Relaxed crystal structures

InTaS4 (P63/mmc), relaxed in r2SCAN+rVV10:
{"group": "P6_3/mmc", "cell": {"a": 3.431, "c": 24.745}, "sites": [["In", "2a", 0, 0, 0], ["Ta", "2c", "1/3", "2/3", 0.25], ["S", "4e", 0, 0, 0.1882], ["S", "4f", "1/3", "2/3", 0.566]]}

InTaS4 (P2/c), relaxed in r2SCAN+rVV10:
{"group": "P2/c", "cell": {"a": 5.81, "b": 7.438, "c": 6.121, "beta": 90.01}, "sites": [["Ta", "2e", 0, 0.1152, 0.25], ["In", "2e", 0, 0.6135, 0.25], ["S", "4g", 0.2491, 0.1044, 0.572], ["S", "4g", 0.247, 0.6453, 0.5894]]}

InTaS4 (P4122), relaxed in r2SCAN+rVV10:
{"group": "P4_122", "cell": {"a": 7.459, "c": 10.26}, "sites": [["Ta", "4b", 0.5, 0.2042, 0], ["In", "4c", 0.2663, 0.2663, 0.375], ["S", "8d", 0.5308, 0.2658, 0.2335], ["S", "8d", 0.975, 0.2513, 0.2623]]}

InTaS4 (P1), relaxed in r2SCAN+rVV10:
{"group": "P1", "cell": {"a": 6.666, "b": 6.667, "c": 41.35, "alpha": 90.97, "beta": 90.69, "gamma": 119.96}, "sites": [["In", "1a", 0, 0, 0], ["In", "1a", 0.0166, 0.685, 0.0968], ["In", "1a", 0.0374, 0.7086, 0.2253], ["In", "1a", 0.0541, 0.3942, 0.3222], ["In", "1a", 0.3329, 0.6659, 1], ["In", "1a", 0.3497, 0.3514, 0.0967], ["In", "1a", 0.3711, 0.3757, 0.2252], ["In", "1a", 0.3881, 0.0612, 0.3216], ["In", "1a", 0.6657, 0.3319, 0.0001], ["In", "1a", 0.683, 0.0183, 0.0967], ["In", "1a", 0.7045, 0.0422, 0.2253], ["In", "1a", 0.7211, 0.7272, 0.3222], ["Ta", "1a", 0.2757, 0.2821, 0.4666], ["Ta", "1a", 0.276, 0.7837, 0.4666], ["Ta", "1a", 0.299, 0.8127, 0.6141], ["Ta", "1a", 0.2999, 0.3118, 0.6141], ["Ta", "1a", 0.3254, 0.8403, 0.7619], ["Ta", "1a", 0.3262, 0.3389, 0.762], ["Ta", "1a", 0.775, 0.284, 0.4666], ["Ta", "1a", 0.7764, 0.7829, 0.4667], ["Ta", "1a", 0.7989, 0.3127, 0.6141], ["Ta", "1a", 0.7999, 0.8118, 0.6141], ["Ta", "1a", 0.8254, 0.3393, 0.7618], ["Ta", "1a", 0.8252, 0.8383, 0.7618], ["S", "1a", 0.0064, 0.6736, 0.0389], ["S", "1a", 0.0212, 0.3564, 0.1241], ["S", "1a", 0.0324, 0.0365, 0.1955], ["S", "1a", 0.0442, 0.3828, 0.2641], ["S", "1a", 0.0609, 0.0659, 0.3493], ["S", "1a", 0.1029, 0.4462, 0.8733], ["S", "1a", 0.1274, 0.4708, 0.5766], ["S", "1a", 0.1271, 0.971, 0.5763], ["S", "1a", 0.1401, 0.485, 0.6516], ["S", "1a", 0.1399, 0.9853, 0.6518], ["S", "1a", 0.2243, 0.0314, 0.8719], ["S", "1a", 0.3269, 0.9919, 0.9701], ["S", "1a", 0.3394, 0.3399, 0.0386], ["S", "1a", 0.3545, 0.0238, 0.1241], ["S", "1a", 0.366, 0.7031, 0.1955], ["S", "1a", 0.3778, 0.0498, 0.2636], ["S", "1a", 0.392, 0.7345, 0.3493], ["S", "1a", 0.4133, 0.6577, 0.8971], ["S", "1a", 0.4352, 0.1095, 0.4286], ["S", "1a", 0.4356, 0.6085, 0.4291], ["S", "1a", 0.4481, 0.1241, 0.5041], ["S", "1a", 0.4477, 0.624, 0.504], ["S", "1a", 0.4845, 0.6662, 0.7244], ["S", "1a", 0.4852, 0.1663, 0.7241], ["S", "1a", 0.4968, 0.6807, 0.7994], ["S", "1a", 0.4994, 0.1816, 0.7996], ["S", "1a", 0.5355, 0.246, 0.8958], ["S", "1a", 0.6272, 0.471, 0.5763], ["S", "1a", 0.6274, 0.9708, 0.5766], ["S", "1a", 0.6373, 0.5647, 0.8765], ["S", "1a", 0.6399, 0.4853, 0.6518], ["S", "1a", 0.6401, 0.985, 0.6516], ["S", "1a", 0.6633, 0.6612, 0.9703], ["S", "1a", 0.6727, 0.0067, 0.0387], ["S", "1a", 0.6871, 0.6897, 0.124], ["S", "1a", 0.6997, 0.3702, 0.1954], ["S", "1a", 0.7109, 0.7161, 0.2642], ["S", "1a", 0.7239, 0.3975, 0.3495], ["S", "1a", 0.9338, 0.1105, 0.4291], ["S", "1a", 0.9371, 0.6114, 0.4288], ["S", "1a", 0.9474, 0.1247, 0.504], ["S", "1a", 0.9487, 0.6245, 0.5042], ["S", "1a", 0.9852, 0.166, 0.7243], ["S", "1a", 0.9853, 0.6663, 0.7241], ["S", "1a", 0.9935, 0.3281, 0.9702], ["S", "1a", 0.9973, 0.6801, 0.7996], ["S", "1a", 0.9975, 0.1794, 0.7992], ["S", "1a", 0.9993, 0.1233, 0.8918]]}

InTaS4 (P21), relaxed in r2SCAN+rVV10:
{"group": "P2_1", "cell": {"a": 6.791, "b": 6.346, "c": 6.501, "beta": 99.11}, "sites": [["Ta", "2a", 0.0903, 0, -0.0317], ["S", "2a", 0.3961, 1.1297, -0.0681], ["S", "2a", 0.1163, 0.2367, 0.274], ["S", "2a", 0.8166, 0.1546, 0.1819], ["S", "2a", -0.0951, 0.2435, 0.7288], ["In", "2a", 0.536, 0.0768, 0.5767]]}

InTaS4 (P2/c), relaxed in r2SCAN+rVV10:
{"group": "P2/c", "cell": {"a": 5.68, "b": 7.253, "c": 6.208, "beta": 92.09}, "sites": [["Ta", "2e", 0, 0.15, 0.25], ["In", "2f", 0.5, 0.6615, 0.25], ["S", "4g", 0.2375, 0.0964, 0.938], ["S", "4g", 0.2469, 0.3807, 0.4053]]}

InTaS4 (P2/m), relaxed in r2SCAN+rVV10:
{"group": "P2/m", "cell": {"a": 6.458, "b": 3.548, "c": 5.79, "beta": 91.11}, "sites": [["Ta", "1a", 0, 0, 0], ["In", "1e", 0.5, 0.5, 0], ["S", "2n", 0.1426, 0.5, 0.2506], ["S", "2m", 0.687, 0, 0.2411]]}

InTaS4 (P1), relaxed in r2SCAN+rVV10:
{"group": "P1", "cell": {"a": 6.664, "b": 6.665, "c": 42.266, "alpha": 90.52, "beta": 90.89, "gamma": 119.98}, "sites": [["In", "1a", 0, 0, 0], ["In", "1a", 0.0013, 0.3298, 0.5263], ["In", "1a", 0.0181, 0.0108, 0.6201], ["In", "1a", 0.3164, 0.9858, 0.9057], ["In", "1a", 0.3326, 0.6655, 0.0009], ["In", "1a", 0.3354, 0.997, 0.5257], ["In", "1a", 0.3515, 0.6769, 0.6209], ["In", "1a", 0.6489, 0.6512, 0.9062], ["In", "1a", 0.6655, 0.3322, 0.0009], ["In", "1a", 0.6678, 0.6634, 0.5257], ["In", "1a", 0.6838, 0.3432, 0.6209], ["In", "1a", 0.9834, 0.3189, 0.9057], ["Ta", "1a", 0.2368, 0.9098, 0.1438], ["Ta", "1a", 0.2377, 0.4089, 0.1437], ["Ta", "1a", 0.2554, 0.9294, 0.7636], ["Ta", "1a", 0.2579, 0.4282, 0.7637], ["Ta", "1a", 0.2829, 0.4432, 0.384], ["Ta", "1a", 0.2828, 0.9429, 0.3839], ["Ta", "1a", 0.737, 0.4101, 0.144], ["Ta", "1a", 0.7373, 0.9088, 0.1437], ["Ta", "1a", 0.7565, 0.9294, 0.7637], ["Ta", "1a", 0.7568, 0.4309, 0.7637], ["Ta", "1a", 0.7828, 0.9454, 0.384], ["Ta", "1a", 0.7842, 0.4439, 0.3838], ["S", "1a", 0.004, 0.6721, 0.0295], ["S", "1a", 0.0113, 0.339, 0.5829], ["S", "1a", 0.0221, 0.6832, 0.6495], ["S", "1a", 0.0644, 0.0694, 0.1068], ["S", "1a", 0.0654, 0.5689, 0.1073], ["S", "1a", 0.0773, 0.0806, 0.1808], ["S", "1a", 0.0785, 0.5816, 0.1806], ["S", "1a", 0.0789, 0.6405, 0.2744], ["S", "1a", 0.0834, 0.089, 0.7267], ["S", "1a", 0.0861, 0.5883, 0.7273], ["S", "1a", 0.0953, 0.0991, 0.8008], ["S", "1a", 0.0988, 0.5996, 0.8005], ["S", "1a", 0.313, 0.3162, 0.8787], ["S", "1a", 0.3272, 0.994, 0.9624], ["S", "1a", 0.3283, 0.3262, 0.499], ["S", "1a", 0.3358, 0.3348, 0.0298], ["S", "1a", 0.3457, 0.005, 0.5824], ["S", "1a", 0.3548, 0.3462, 0.6499], ["S", "1a", 0.4397, 0.2127, 0.2538], ["S", "1a", 0.4427, 0.2719, 0.3473], ["S", "1a", 0.4426, 0.7721, 0.3471], ["S", "1a", 0.454, 0.7816, 0.4209], ["S", "1a", 0.4571, 0.2829, 0.4206], ["S", "1a", 0.5486, 0.5336, 0.2745], ["S", "1a", 0.5646, 0.0708, 0.1073], ["S", "1a", 0.5662, 0.5709, 0.1069], ["S", "1a", 0.5762, 0.5802, 0.1808], ["S", "1a", 0.5779, 0.0798, 0.1806], ["S", "1a", 0.584, 0.0906, 0.7272], ["S", "1a", 0.5859, 0.5915, 0.7268], ["S", "1a", 0.5965, 0.102, 0.8004], ["S", "1a", 0.5977, 0.6015, 0.8009], ["S", "1a", 0.6456, 0.9799, 0.879], ["S", "1a", 0.6558, 0.1104, 0.2745], ["S", "1a", 0.6582, 0.6591, 0.9628], ["S", "1a", 0.6655, 0.9947, 0.4989], ["S", "1a", 0.6729, 0.0031, 0.0295], ["S", "1a", 0.6769, 0.6707, 0.5824], ["S", "1a", 0.691, 0.0137, 0.6497], ["S", "1a", 0.8627, 0.7428, 0.2537], ["S", "1a", 0.9416, 0.7738, 0.3473], ["S", "1a", 0.9444, 0.2735, 0.3471], ["S", "1a", 0.9543, 0.7843, 0.4206], ["S", "1a", 0.9561, 0.2838, 0.4211], ["S", "1a", 0.9699, 0.3197, 0.2538], ["S", "1a", 0.9767, 0.6485, 0.879], ["S", "1a", 0.9931, 0.3281, 0.9624], ["S", "1a", 0.9973, 0.6579, 0.4991]]}

InNbS4 (P2/c), no spin, relaxed in r2SCAN+rVV10:
{"group": "P2/c", "cell": {"a": 5.736, "b": 7.5, "c": 6.122, "beta": 89.97}, "sites": [["Nb", "2e", 0, 0.1086, 0.25], ["In", "2e", 0, 0.608, 0.25], ["S", "4g", 0.254, 0.1041, 0.5718], ["S", "4g", 0.2487, 0.6464, 0.586]]}

InNbS4 (P1), no spin, relaxed in r2SCAN+rVV10:
{"group": "P1", "cell": {"a": 6.69, "b": 6.692, "c": 40.99, "alpha": 90.35, "beta": 91.26, "gamma": 120}, "sites": [["In", "1a", 0, 0, 0], ["In", "1a", 0.02, 0.6777, 0.0975], ["In", "1a", 0.046, 0.6964, 0.2262], ["In", "1a", 0.0661, 0.3755, 0.3238], ["In", "1a", 0.3338, 0.6654, 0.9999], ["In", "1a", 0.3532, 0.3447, 0.0973], ["In", "1a", 0.3796, 0.3635, 0.2261], ["In", "1a", 0.3992, 0.0421, 0.3231], ["In", "1a", 0.6669, 0.3327, -0.0001], ["In", "1a", 0.6868, 0.0114, 0.0974], ["In", "1a", 0.7131, 0.0299, 0.2262], ["In", "1a", 0.7327, 0.7089, 0.3239], ["Nb", "1a", 0.2651, 0.221, 0.4683], ["Nb", "1a", 0.2661, 0.7393, 0.4683], ["Nb", "1a", 0.2891, 0.7474, 0.6148], ["Nb", "1a", 0.301, 0.2534, 0.6148], ["Nb", "1a", 0.3257, 0.7797, 0.7615], ["Nb", "1a", 0.3249, 0.2616, 0.7614], ["Nb", "1a", 0.7477, 0.2221, 0.4683], ["Nb", "1a", 0.7597, 0.7275, 0.4684], ["Nb", "1a", 0.7837, 0.2535, 0.6148], ["Nb", "1a", 0.7838, 0.7363, 0.6148], ["Nb", "1a", 0.8082, 0.2611, 0.7615], ["Nb", "1a", 0.8181, 0.7681, 0.7613], ["S", "1a", 0.0083, 0.6713, 0.0389], ["S", "1a", 0.0258, 0.3483, 0.1247], ["S", "1a", 0.0398, 0.0256, 0.1961], ["S", "1a", 0.0543, 0.3688, 0.2652], ["S", "1a", 0.0738, 0.0461, 0.3509], ["S", "1a", 0.1267, 0.4039, 0.8705], ["S", "1a", 0.1141, 0.4069, 0.5773], ["S", "1a", 0.114, 0.9102, 0.5773], ["S", "1a", 0.1293, 0.4173, 0.6522], ["S", "1a", 0.1292, 0.9206, 0.6522], ["S", "1a", 0.2485, -0.0055, 0.8763], ["S", "1a", 0.3263, 0.9932, 0.9701], ["S", "1a", 0.3415, 0.3383, 0.0386], ["S", "1a", 0.3591, 0.0157, 0.1246], ["S", "1a", 0.3734, 0.6921, 0.1961], ["S", "1a", 0.3875, 0.0355, 0.2646], ["S", "1a", 0.4048, 0.715, 0.3509], ["S", "1a", 0.4445, 0.6351, 0.8909], ["S", "1a", 0.4183, 0.0554, 0.4288], ["S", "1a", 0.4165, 0.5525, 0.4308], ["S", "1a", 0.4341, 0.066, 0.5071], ["S", "1a", 0.4311, 0.5642, 0.5055], ["S", "1a", 0.4754, 0.5943, 0.7239], ["S", "1a", 0.4786, 0.096, 0.7225], ["S", "1a", 0.4902, 0.6047, 0.7988], ["S", "1a", 0.4948, 0.1078, 0.8006], ["S", "1a", 0.5666, 0.2254, 0.8974], ["S", "1a", 0.6148, 0.409, 0.5757], ["S", "1a", 0.6173, 0.9102, 0.5773], ["S", "1a", 0.6625, 0.5267, 0.8732], ["S", "1a", 0.6308, 0.4199, 0.6538], ["S", "1a", 0.6327, 0.9206, 0.6522], ["S", "1a", 0.6629, 0.6629, 0.9699], ["S", "1a", 0.675, 0.0051, 0.0388], ["S", "1a", 0.6918, 0.6816, 0.1246], ["S", "1a", 0.7071, 0.3593, 0.1961], ["S", "1a", 0.7209, 0.7022, 0.2652], ["S", "1a", 0.736, 0.3772, 0.3509], ["S", "1a", 0.9177, 0.0575, 0.4308], ["S", "1a", 0.9216, 0.5564, 0.4308], ["S", "1a", 0.9348, 0.0687, 0.5056], ["S", "1a", 0.9359, 0.5652, 0.5055], ["S", "1a", 0.9796, 0.0977, 0.7239], ["S", "1a", 0.9797, 0.5944, 0.7241], ["S", "1a", 0.9932, 0.3293, 0.9698], ["S", "1a", 0.9948, 0.6057, 0.7989], ["S", "1a", 0.9945, 0.1068, 0.7989], ["S", "1a", 1.0333, 0.1015, 0.8948]]}

In2S3 (R3m), no spin, relaxed in r2SCAN+rVV10:
{"group": "R3m", "cell": {"a": 3.878, "c": 27.552}, "sites": [["S", "3a", 0, 0, 0.6667], ["In", "3a", 0, 0, 0.3732], ["S", "3a", 0, 0, 0.4607], ["In", "3a", 0, 0, 0.1844], ["S", "3a", 0, 0, 0.8958]]}

InTaS4 (P2/c), relaxed in HSE06+D3:
{"group": "P2/c", "cell": {"a": 5.61, "b": 7.345, "c": 6.043, "beta": 90.02}, "sites": [["Ta", "2e", 0, 0.1165, 0.25], ["In", "2e", 0, 0.6154, 0.25], ["S", "4g", 0.2589, 0.1039, 0.5723], ["S", "4g", 0.2563, 0.644, 0.5899]]}

InTaS4 (P21/c), relaxed in r2SCAN+rVV10:
{"group": "P2_1/c", "cell": {"a": 3.561, "b": 25.595, "c": 6.664, "beta": 121.93}, "sites": [["In", "4e", 0.1045, 0.2101, 0.3364], ["Ta", "4e", 0.1763, 0.5643, 0.9784], ["S", "4e", 0.0145, 0.0223, 0.2616], ["S", "4e", 0.4413, 0.7203, 0.7091], ["S", "4e", 0.4619, 0.6383, 0.2336], ["S", "4e", 0.4622, 0.5929, 0.7312]]}

ScTaS4 (P21/c), no spin, relaxed in r2SCAN+rVV10:
{"group": "P2_1/c", "cell": {"a": 3.555, "b": 25.894, "c": 6.417, "beta": 123.29}, "sites": [["Sc", "4e", 0.0431, 0.2106, 0.2717], ["Ta", "4e", 0.1796, 0.5636, 0.9823], ["S", "4e", 0.0023, 0.0212, 0.2489], ["S", "4e", 0.4572, 0.7206, 0.7287], ["S", "4e", 0.4607, 0.6396, 0.2317], ["S", "4e", 0.4539, 0.5916, 0.7227]]}

ScTaS4 (P2/c), no spin, relaxed in r2SCAN+rVV10:
{"group": "P2/c", "cell": {"a": 5.815, "b": 7.157, "c": 6.15, "beta": 89.81}, "sites": [["Ta", "2e", 0, 0.1394, 0.25], ["Sc", "2e", 0, 0.6292, 0.25], ["S", "4g", 0.2422, 0.116, 0.5743], ["S", "4g", 0.2498, 0.6365, 0.5917]]}

InTaS4 (P21/c), relaxed in HSE06+D3:
{"group": "P2_1/c", "cell": {"a": 3.521, "b": 25.283, "c": 6.481, "beta": 122.51}, "sites": [["In", "4e", 0.0782, 0.2096, 0.3114], ["Ta", "4e", 0.1882, 0.564, 0.9833], ["S", "4e", 0.0031, 0.0216, 0.25], ["S", "4e", 0.45, 0.7195, 0.7166], ["S", "4e", 0.4825, 0.6374, 0.2521], ["S", "4e", 0.4664, 0.5941, 0.7309]]}
